Relaxed structures: P63/mmc Zn(0001) on Pmn21 Ag3AsS4(010)

18 cells of Zn(0001) on 2 of Ag3AsS4(010), with [11-20] along [100]; the film is strained by −2.0% and −3.9% in the plane and +6.5% along its normal. The learned potential PET-MAD placed the film on the substrate, for up to three pairs of terminations. DFT then relaxed up to 6 Å on each side of the interface, with the rest of the substrate held and the rest of the film rigid, and the same atoms of each slab alone.

The interface (Ag48As16S64Zn90), relaxed in r2SCAN+rVV10:
218
Lattice="0 7.7247 0 -13.1156 0 0 0 0 51.84" pbc="T T F"
S -7.006 2.111 6.734
S -0.448 2.111 6.734
S -7.008 5.625 6.745
S -0.451 5.625 6.745
Ag -9.213 1.764 7.697
Ag -2.655 1.764 7.697
Ag -9.219 5.954 7.705
Ag -2.661 5.954 7.705
S -10.706 3.859 7.801
S -4.148 3.859 7.801
As -12.898 3.866 7.862
As -6.34 3.866 7.862
Ag -6.728 0.009 8.154
Ag -0.17 0.009 8.154
S -10.635 0.001 8.673
S -4.078 0.001 8.673
S -7.22 3.863 9.901
S -0.662 3.863 9.901
Ag -9.827 3.86 10.208
Ag -3.269 3.86 10.208
As -9.646 0 10.637
As -3.088 0 10.637
S -7.457 7.723 10.603
S -0.9 7.723 10.603
Ag -12.779 2.116 11.4
Ag -6.221 2.116 11.4
Ag -12.779 5.609 11.4
Ag -6.221 5.609 11.4
S -10.326 1.781 11.706
S -3.768 1.781 11.706
S -10.326 5.944 11.706
S -3.768 5.944 11.706
S -7.047 2.081 13.833
S -0.49 2.081 13.833
S -7.047 5.644 13.833
S -0.49 5.644 13.833
Ag -9.5 1.747 14.139
Ag -2.942 1.747 14.139
Ag -9.5 5.978 14.139
Ag -2.942 5.978 14.139
As -12.928 3.862 14.936
S -10.744 3.862 14.941
As -6.37 3.862 14.936
S -4.186 3.862 14.941
Ag -6.582 0 15.196
Ag -0.025 0 15.196
S -10.563 0 15.578
S -4.005 0 15.578
S -7.284 3.862 16.927
S -0.726 3.862 16.927
Ag -9.861 3.862 17.31
Ag -3.303 3.862 17.31
As -9.649 0 17.57
S -7.465 0 17.565
As -3.091 0 17.57
S -0.907 0 17.565
Ag -12.779 2.116 18.366
Ag -6.221 2.116 18.366
Ag -12.779 5.609 18.366
Ag -6.221 5.609 18.366
S -10.326 1.781 18.672
S -3.768 1.781 18.672
S -10.326 5.944 18.672
S -3.768 5.944 18.672
S -7.047 2.081 20.8
S -0.49 2.081 20.8
S -7.047 5.644 20.8
S -0.49 5.644 20.8
Ag -9.5 1.747 21.105
Ag -2.942 1.747 21.105
Ag -9.5 5.978 21.105
Ag -2.942 5.978 21.105
As -12.928 3.862 21.902
S -10.744 3.862 21.907
As -6.37 3.862 21.902
S -4.186 3.862 21.907
Ag -6.582 0 22.162
Ag -0.025 0 22.162
S -10.563 0 22.544
S -4.005 0 22.544
S -7.284 3.862 23.894
S -0.726 3.862 23.894
Ag -9.861 3.862 24.276
Ag -3.303 3.862 24.276
As -9.649 0 24.536
S -7.465 0 24.531
As -3.091 0 24.536
S -0.907 0 24.531
Ag -12.779 2.116 25.333
Ag -6.221 2.116 25.333
Ag -12.779 5.609 25.333
Ag -6.221 5.609 25.333
S -10.326 1.781 25.639
S -3.768 1.781 25.639
S -10.326 5.944 25.639
S -3.768 5.944 25.639
S -7.047 2.081 27.766
S -0.49 2.081 27.766
S -7.047 5.644 27.766
S -0.49 5.644 27.766
Ag -2.914 1.8 28.04
Ag -2.914 5.922 28.04
Ag -9.469 1.729 28.057
Ag -9.469 5.997 28.058
S -10.751 3.863 28.68
S -4.175 3.862 28.827
As -12.923 3.862 28.901
As -6.358 3.863 28.902
Ag -6.657 0 29.147
Ag -0.066 0 29.123
S -4.057 -0.001 29.305
S -10.594 0.001 29.413
Ag -9.583 3.869 30.884
S -7.092 3.866 30.993
S -0.523 3.864 31.009
Ag -3.036 3.866 31.099
As -3.172 0.002 31.293
As -9.67 0.004 31.397
S -7.469 0.004 31.541
S -0.962 0.001 31.492
S -3.912 1.802 32.349
S -10.443 1.881 32.299
S -10.443 5.852 32.301
S -3.911 5.928 32.352
Ag -13.005 2.034 32.817
Ag -13.004 5.694 32.818
Ag -6.544 2.081 32.859
Ag -6.543 5.654 32.859
Zn -3.218 1.306 34.629
Zn -9.745 2.541 34.599
Zn -9.745 5.195 34.601
Zn -3.218 6.43 34.632
Zn -1.012 0.006 34.697
Zn -7.561 3.868 34.775
Zn -11.943 3.868 34.952
Zn -5.358 0.006 35.231
Zn -11.939 1.28 35.217
Zn -7.591 1.289 35.192
Zn -5.365 2.584 35.248
Zn -1.06 2.569 35.155
Zn -3.204 3.868 35.193
Zn -5.365 5.152 35.25
Zn -1.06 5.168 35.157
Zn -7.591 6.447 35.192
Zn -11.939 6.457 35.217
Zn -9.75 0.006 35.273
Zn -2.482 0.006 37.547
Zn -4.657 1.289 37.541
Zn -0.305 1.283 37.52
Zn -11.22 2.596 37.46
Zn -6.867 2.596 37.507
Zn -2.479 2.56 37.532
Zn -9.044 3.868 37.5
Zn -0.29 3.868 37.46
Zn -11.22 5.14 37.458
Zn -6.867 5.141 37.508
Zn -2.48 5.177 37.531
Zn -4.657 6.448 37.541
Zn -0.305 6.454 37.521
Zn -11.234 0.006 37.588
Zn -6.863 0.006 37.562
Zn -9.046 1.321 37.569
Zn -4.667 3.868 37.583
Zn -9.046 6.415 37.569
Zn -9.755 0.004 39.951
Zn -5.383 0.004 39.951
Zn -1.011 0.004 39.951
Zn -11.941 1.292 39.951
Zn -7.569 1.292 39.951
Zn -3.197 1.292 39.951
Zn -9.755 2.579 39.951
Zn -5.383 2.579 39.951
Zn -1.011 2.579 39.951
Zn -11.941 3.867 39.951
Zn -7.569 3.867 39.951
Zn -3.197 3.867 39.951
Zn -9.755 5.154 39.951
Zn -5.383 5.154 39.951
Zn -1.011 5.154 39.951
Zn -11.941 6.441 39.951
Zn -7.569 6.441 39.951
Zn -3.197 6.441 39.951
Zn -9.025 1.286 42.464
Zn -4.653 1.286 42.464
Zn -0.282 1.286 42.464
Zn -11.211 2.574 42.464
Zn -6.839 2.574 42.464
Zn -2.468 2.574 42.464
Zn -9.025 3.861 42.464
Zn -4.653 3.861 42.464
Zn -0.282 3.861 42.464
Zn -11.211 5.149 42.464
Zn -6.839 5.149 42.464
Zn -2.468 5.149 42.464
Zn -9.025 6.436 42.464
Zn -4.653 6.436 42.464
Zn -0.282 6.436 42.464
Zn -11.211 7.724 42.464
Zn -6.839 7.724 42.464
Zn -2.468 7.724 42.464
Zn -9.754 0.003 44.977
Zn -5.382 0.003 44.977
Zn -1.01 0.003 44.977
Zn -11.94 1.29 44.977
Zn -7.568 1.29 44.977
Zn -3.196 1.29 44.977
Zn -9.754 2.578 44.977
Zn -5.382 2.578 44.977
Zn -1.01 2.578 44.977
Zn -11.94 3.865 44.977
Zn -7.568 3.865 44.977
Zn -3.196 3.865 44.977
Zn -9.754 5.153 44.977
Zn -5.382 5.153 44.977
Zn -1.01 5.153 44.977
Zn -11.94 6.44 44.977
Zn -7.568 6.44 44.977
Zn -3.196 6.44 44.977

The strained slab of P63/mmc Zn(0001) alone (Zn90), relaxed in r2SCAN+rVV10:
90
Lattice="0 7.7247 0 -13.1156 0 0 0 0 23.04" pbc="T T F"
Zn -9.661 0.013 6.657
Zn -5.289 0.013 6.658
Zn -0.918 0.013 6.659
Zn -11.847 1.3 6.658
Zn -7.475 1.3 6.658
Zn -3.103 1.3 6.658
Zn -9.661 2.588 6.658
Zn -5.289 2.588 6.658
Zn -0.917 2.588 6.658
Zn -11.847 3.875 6.658
Zn -7.475 3.875 6.658
Zn -3.103 3.875 6.659
Zn -9.661 5.163 6.657
Zn -5.289 5.163 6.657
Zn -0.917 5.163 6.658
Zn -11.847 6.451 6.659
Zn -7.475 6.451 6.658
Zn -3.103 6.451 6.658
Zn -11.141 0.013 9.093
Zn -6.769 0.013 9.09
Zn -2.398 0.013 9.091
Zn -8.955 1.3 9.086
Zn -4.584 1.301 9.086
Zn -0.212 1.3 9.086
Zn -11.141 2.588 9.086
Zn -6.769 2.588 9.087
Zn -2.398 2.588 9.088
Zn -8.955 3.875 9.092
Zn -4.584 3.875 9.091
Zn -0.212 3.875 9.093
Zn -11.141 5.163 9.085
Zn -6.769 5.163 9.086
Zn -2.398 5.163 9.086
Zn -8.955 6.45 9.087
Zn -4.584 6.45 9.088
Zn -0.212 6.45 9.087
Zn -9.667 0.014 11.505
Zn -5.295 0.014 11.505
Zn -0.924 0.014 11.505
Zn -11.853 1.302 11.505
Zn -7.481 1.302 11.505
Zn -3.11 1.302 11.505
Zn -9.667 2.589 11.505
Zn -5.295 2.589 11.505
Zn -0.924 2.589 11.505
Zn -11.853 3.877 11.505
Zn -7.481 3.877 11.505
Zn -3.11 3.877 11.505
Zn -9.667 5.164 11.505
Zn -5.295 5.164 11.505
Zn -0.924 5.164 11.505
Zn -11.853 6.451 11.505
Zn -7.481 6.451 11.505
Zn -3.11 6.451 11.505
Zn -11.124 0.009 14.018
Zn -6.752 0.009 14.018
Zn -2.38 0.009 14.018
Zn -8.938 1.296 14.018
Zn -4.566 1.296 14.018
Zn -0.194 1.296 14.018
Zn -11.124 2.584 14.018
Zn -6.752 2.584 14.018
Zn -2.38 2.584 14.018
Zn -8.938 3.871 14.018
Zn -4.566 3.871 14.018
Zn -0.194 3.871 14.018
Zn -11.124 5.159 14.018
Zn -6.752 5.159 14.018
Zn -2.38 5.159 14.018
Zn -8.938 6.446 14.018
Zn -4.566 6.446 14.018
Zn -0.194 6.446 14.018
Zn -9.666 0.013 16.532
Zn -5.294 0.013 16.532
Zn -0.922 0.013 16.532
Zn -11.852 1.3 16.532
Zn -7.48 1.3 16.532
Zn -3.108 1.3 16.532
Zn -9.666 2.588 16.532
Zn -5.294 2.588 16.532
Zn -0.922 2.588 16.532
Zn -11.852 3.875 16.532
Zn -7.48 3.875 16.532
Zn -3.108 3.875 16.532
Zn -9.666 5.163 16.532
Zn -5.294 5.163 16.532
Zn -0.922 5.163 16.532
Zn -11.852 6.45 16.532
Zn -7.48 6.45 16.532
Zn -3.108 6.45 16.532
